Relaxed surfaces of Cu2ZnSiTeSe3 (P1)

Miller indices refer to the conventional cell with roughly a = 5.6 Å, b = 5.6 Å, c = 6.9 Å, alpha = 114.3°, beta = 114.3°, gamma = 90.0°. A slab's termination, or an adsorbate's site, needn't be the most stable one. Unless it was free, the lattice is the bulk crystal's, which may come from another functional.

A (10-1) slab (6 Cu, 9 Se, 3 Si, 3 Te and 3 Zn atoms), relaxed in r2SCAN+rVV10 with the first 10 atoms held:
24
Lattice="5.6463 0 0 2.7852 6.2147 0 0 0 28.757" pbc="T T F"
Cu 5.619 2.438 11.538
Te 7.14 4.378 12.175
Zn 2.801 0.118 12.855
Se 4.253 1.978 13.504
Si 2.924 3.772 14.148
Se 4.225 5.583 14.742
Cu 5.793 1.327 15.22
Se 1.517 3.167 15.893
Cu 5.65 4.958 16.582
Te 4.386 0.682 17.219
Te 1.601 1.814 7.041
Zn 5.982 3.575 8.354
Se 7.041 5.723 8.379
Si 2.875 1.207 9.049
Se 4.132 3.053 9.778
Cu 2.854 5.066 10.126
Se 1.486 0.645 10.867
Zn 2.781 2.608 17.897
Se 4.261 4.496 18.517
Si 0.142 0.068 19.212
Se 1.349 1.973 19.836
Cu 6.055 4.283 19.956
Cu 3.064 0.673 20.573
Se 7.59 5.573 21.162

A (10-1) slab (12 Cu, 18 Se, 6 Si, 6 Te and 6 Zn atoms), relaxed in r2SCAN+rVV10 with the first 22 atoms held:
48
Lattice="6.8102 0 0 2.1919 10.3051 0 0 0 29.394" pbc="T T F"
Se 5.7 4.061 11.485
Se 3.39 9.214 11.485
Cu 2.214 1.022 12.175
Cu 6.715 6.174 12.175
Te 4.606 0.427 12.812
Te 2.297 5.58 12.812
Zn 5.754 2.645 13.492
Zn 3.445 7.797 13.492
Se 1.235 2.081 14.142
Se 5.736 7.233 14.142
Si 2.329 4.027 14.785
Si 6.83 9.18 14.785
Se 4.514 3.58 15.379
Se 2.205 8.733 15.379
Cu 1.271 0.409 15.857
Cu 5.772 5.561 15.857
Se 1.201 5.064 16.53
Se 5.702 10.216 16.53
Cu 4.526 2.024 17.219
Cu 2.216 7.177 17.219
Te 6.918 1.429 17.856
Te 4.608 6.582 17.856
Te 4.671 9.478 7.519
Te 6.829 4.437 7.62
Zn 3.265 1.136 8.957
Se 5.689 1.164 8.971
Se 3.491 6.174 8.955
Zn 7.907 6.287 8.983
Cu 2.723 9.773 9.001
Si 6.778 3.103 9.684
Si 4.459 8.103 9.689
Se 2.153 2.629 10.389
Se 6.667 7.761 10.384
Cu 3.481 4.631 10.781
Cu 7.929 9.768 10.797
Zn 5.702 8.809 18.628
Zn 1.162 3.666 18.659
Se 3.514 3.094 19.104
Se 8.022 8.257 19.112
Si 4.662 5 19.851
Si 2.224 10.233 19.902
Cu 4.014 1.299 20.483
Se 6.804 4.602 20.549
Cu 1.57 6.397 20.465
Se 4.479 9.881 20.461
Cu 3.99 7.782 21.166
Se 5.858 0.669 21.708
Se 3.473 5.657 21.682

A (01-1) slab (6 Cu, 9 Se, 3 Si, 3 Te and 3 Zn atoms), relaxed in r2SCAN+rVV10 with the first 10 atoms held:
24
Lattice="5.639 0 0 -2.7921 6.2116 0 0 0 28.7661" pbc="T T F"
Se -1.265 5.547 11.528
Cu 2.828 3.779 12.184
Te 4.273 1.806 12.891
Cu -0.012 6.071 13.503
Se 1.419 4.259 14.122
Si 0.136 2.446 14.799
Se 1.484 0.656 15.353
Zn 2.985 4.903 15.903
Se -1.234 3.029 16.582
Cu 2.859 1.261 17.238
Te -0.864 4.27 7.453
Cu 2.817 5.502 8.141
Cu 3.128 2.953 8.779
Se 4.086 0.681 9.096
Si 0.058 5.003 9.707
Se 1.434 3.225 10.323
Zn 0.112 1.21 10.884
Te 1.504 5.48 17.924
Cu -0.095 3.629 18.686
Se 1.388 1.773 19.067
Si -2.646 6.147 19.875
Zn 3.333 2.261 20.392
Se -1.303 4.425 20.566
Se 4.535 0.604 21.584

A (010) slab (6 Cu, 9 Se, 3 Si, 3 Te and 3 Zn atoms), relaxed in r2SCAN+rVV10 with the first 10 atoms held:
24
Lattice="5.639 0 0 -2.7611 6.2598 0 0 0 28.5482" pbc="T T F"
Cu -0.019 2.627 11.388
Se -1.428 4.475 12.145
Zn 2.9 0.033 12.675
Te 1.426 2.034 13.399
Si 2.929 3.951 14.008
Se 1.559 5.736 14.589
Cu -0.067 1.379 15.332
Se -1.362 3.343 15.78
Cu 0.012 5.221 16.403
Se 1.364 0.809 17.16
Se 4.125 1.934 7.221
Te -1.397 5.828 8.133
Zn -0.241 3.576 8.331
Si 2.899 1.349 8.977
Se 1.624 3.177 9.736
Cu 2.927 5.151 10.179
Se 4.244 0.723 10.79
Zn 2.922 2.629 17.65
Te 1.479 4.676 18.416
Si 0.134 0.332 19.068
Se 4.429 2.172 19.586
Cu -0.377 4.437 20.017
Cu 2.814 0.822 20.44
Se -1.775 5.951 21.11

A (100) slab (6 Cu, 9 Se, 3 Si, 3 Te and 3 Zn atoms), relaxed in r2SCAN+rVV10 with the first 10 atoms held:
24
Lattice="5.6463 0 0 2.7542 6.2532 0 0 0 28.7182" pbc="T T F"
Se 1.333 2.909 11.561
Cu 2.758 1.055 12.144
Se 4.146 5.45 12.935
Cu 5.686 3.681 13.423
Te 4.279 1.687 14.085
Si 2.817 5.991 14.762
Se 7.056 4.226 15.305
Zn 2.725 2.293 16.064
Se 1.364 0.328 16.575
Cu 5.543 4.728 17.157
Se 0.902 1.588 7.712
Cu 2.639 2.945 8.098
Cu 2.595 0.467 8.853
Te 4.375 4.341 9.006
Si 5.697 2.308 9.739
Se 4.309 0.555 10.372
Zn 2.759 4.824 11.048
Se 4.178 2.859 17.911
Cu 5.765 1.143 18.508
Te 7.116 5.353 19.044
Si 2.87 3.364 19.806
Se 1.399 1.729 20.417
Zn 5.084 5.786 20.524
Se 4.051 3.958 21.592
